Relaxed crystal structures

Ta6BiSb (Pm-3), relaxed in r2SCAN:
{"group": "Pm-3", "cell": {"a": 5.307}, "sites": [["Bi", "1a", 0, 0, 0], ["Sb", "1b", 0.5, 0.5, 0.5], ["Ta", "6f", 0.2522, 0, 0.5]]}

Nb4W5Bi (P4/m), relaxed in r2SCAN:
{"group": "P4/m", "cell": {"a": 7.271, "c": 3.301}, "sites": [["Bi", "1a", 0, 0, 0], ["Nb", "4k", 0.3159, 0.1093, 0.5], ["W", "4j", 0.2061, 0.4004, 0], ["W", "1d", 0.5, 0.5, 0.5]]}

Ta6AlBi (F4132), relaxed in r2SCAN:
{"group": "F4_132", "cell": {"a": 10.566}, "sites": [["Bi", "8a", 0, 0, 0], ["Al", "8b", 0.5, 0.5, 0.5], ["Ta", "48g", 0.125, -0.0104, 0.2604]]}

Hf2W7Bi (P4/mmm), relaxed in r2SCAN:
{"group": "P4/mmm", "cell": {"a": 3.184, "c": 18.084}, "sites": [["Bi", "1a", 0, 0, 0], ["Hf", "2h", 0.5, 0.5, 0.1412], ["W", "2g", 0, 0, 0.2399], ["W", "2h", 0.5, 0.5, 0.3245], ["W", "2g", 0, 0, 0.4136], ["W", "1d", 0.5, 0.5, 0.5]]}

Hf4W14Bi (P4/mmm), no spin, relaxed in r2SCAN:
{"group": "P4/mmm", "cell": {"a": 4.482, "c": 17.531}, "sites": [["Bi", "1a", 0, 0, 0], ["Hf", "4i", 0, 0.5, 0.129], ["W", "2g", 0, 0, 0.2315], ["W", "2h", 0.5, 0.5, 0.2295], ["W", "4i", 0, 0.5, 0.3183], ["W", "2g", 0, 0, 0.4105], ["W", "2h", 0.5, 0.5, 0.4106], ["W", "2e", 0, 0.5, 0.5]]}

Nb6WBi (F4132), relaxed in r2SCAN:
{"group": "F4_132", "cell": {"a": 10.593}, "sites": [["Bi", "8a", 0, 0, 0], ["W", "8b", 0.5, 0.5, 0.5], ["Nb", "48g", 0.125, -0.0058, 0.2558]]}

Ta6WBi (Pm-3), relaxed in r2SCAN:
{"group": "Pm-3", "cell": {"a": 5.286}, "sites": [["Bi", "1a", 0, 0, 0], ["W", "1b", 0.5, 0.5, 0.5], ["Ta", "6f", 0.2592, 0, 0.5]]}

Nb4WMo2Bi (Pmmm), relaxed in r2SCAN:
{"group": "Pmmm", "cell": {"a": 5.226, "b": 5.208, "c": 5.232}, "sites": [["Bi", "1a", 0, 0, 0], ["W", "1h", 0.5, 0.5, 0.5], ["Mo", "2j", 0.262, 0, 0.5], ["Nb", "2o", 0.5, 0.2578, 0], ["Nb", "2r", 0, 0.5, 0.26]]}

Nb6WBi (Pm-3), relaxed in r2SCAN:
{"group": "Pm-3", "cell": {"a": 5.288}, "sites": [["Bi", "1a", 0, 0, 0], ["W", "1b", 0.5, 0.5, 0.5], ["Nb", "6f", 0.2624, 0, 0.5]]}

Nb6TcBi (Pm-3), relaxed in r2SCAN:
{"group": "Pm-3", "cell": {"a": 5.262}, "sites": [["Bi", "1a", 0, 0, 0], ["Tc", "1b", 0.5, 0.5, 0.5], ["Nb", "6f", 0.2609, 0, 0.5]]}

Ta3Fe3BiSb2 (P3m1), relaxed in r2SCAN:
{"group": "P3m1", "cell": {"a": 4.206, "c": 10.338}, "sites": [["Bi", "1a", 0, 0, 0], ["Fe", "1a", 0, 0, 0.2549], ["Ta", "1a", 0, 0, 0.5004], ["Sb", "1c", "2/3", "1/3", 0.3351], ["Fe", "1c", "2/3", "1/3", 0.5821], ["Ta", "1c", "2/3", "1/3", 0.8279], ["Sb", "1b", "1/3", "2/3", 0.6646], ["Fe", "1b", "1/3", "2/3", 0.9109], ["Ta", "1b", "1/3", "2/3", 0.1712]]}

Ta3Fe3BiSb2 (P3m1), relaxed in PBEsol:
{"group": "P3m1", "cell": {"a": 4.186, "c": 10.289}, "sites": [["Bi", "1a", 0, 0, 0], ["Fe", "1a", 0, 0, 0.2547], ["Ta", "1a", 0, 0, 0.5003], ["Sb", "1c", "2/3", "1/3", 0.3349], ["Fe", "1c", "2/3", "1/3", 0.582], ["Ta", "1c", "2/3", "1/3", 0.8279], ["Sb", "1b", "1/3", "2/3", 0.6644], ["Fe", "1b", "1/3", "2/3", 0.9108], ["Ta", "1b", "1/3", "2/3", 0.1709]]}

TaNb5WBi (Pmm2), relaxed in r2SCAN:
{"group": "Pmm2", "cell": {"a": 5.264, "b": 5.29, "c": 5.31}, "sites": [["Bi", "1a", 0, 0, 0], ["W", "1d", 0.5, 0.5, 0.5002], ["Nb", "2e", 0.2621, 0, 0.4994], ["Nb", "2h", 0.5, 0.2627, -0.0025], ["Nb", "1b", 0, 0.5, 0.2577], ["Ta", "1b", 0, 0.5, 0.7363]]}

Ta6NbBi (Pm-3), relaxed in r2SCAN:
{"group": "Pm-3", "cell": {"a": 5.323}, "sites": [["Bi", "1a", 0, 0, 0], ["Nb", "1b", 0.5, 0.5, 0.5], ["Ta", "6f", 0.2574, 0, 0.5]]}

Ta7Bi (Pm-3), relaxed in r2SCAN:
{"group": "Pm-3", "cell": {"a": 5.32}, "sites": [["Bi", "1a", 0, 0, 0], ["Ta", "1b", 0.5, 0.5, 0.5], ["Ta", "6f", 0.2575, 0, 0.5]]}

Ta6NbBi (Pmm2), relaxed in r2SCAN:
{"group": "Pmm2", "cell": {"a": 5.342, "b": 5.322, "c": 5.297}, "sites": [["Bi", "1a", 0, 0, 0], ["Ta", "1d", 0.5, 0.5, 0.4998], ["Ta", "2e", 0.2579, 0, 0.499], ["Ta", "2h", 0.5, 0.2572, -0.0023], ["Nb", "1b", 0, 0.5, 0.2563], ["Ta", "1b", 0, 0.5, 0.7394]]}

Nb6WBi (P4/nmm), relaxed in r2SCAN:
{"group": "P4/nmm", "origin": 2, "cell": {"a": 3.326, "c": 28.117}, "sites": [["Bi", "2c", 0.25, 0.25, 0.0612], ["Nb", "2c", 0.25, 0.25, 0.8694], ["Nb", "2c", 0.25, 0.25, 0.1843], ["Nb", "2c", 0.25, 0.25, 0.7593], ["Nb", "2c", 0.25, 0.25, 0.3017], ["W", "2c", 0.25, 0.25, 0.6435], ["Nb", "2c", 0.25, 0.25, 0.4124], ["Nb", "2c", 0.25, 0.25, 0.5284]]}

Nb6WBi (I4/mmm), relaxed in r2SCAN:
{"group": "I4/mmm", "cell": {"a": 6.604, "c": 6.734}, "sites": [["Bi", "2a", 0, 0, 0], ["W", "2b", 0, 0, 0.5], ["Nb", "4c", 0, 0.5, 0], ["Nb", "8f", 0.25, 0.25, 0.25]]}
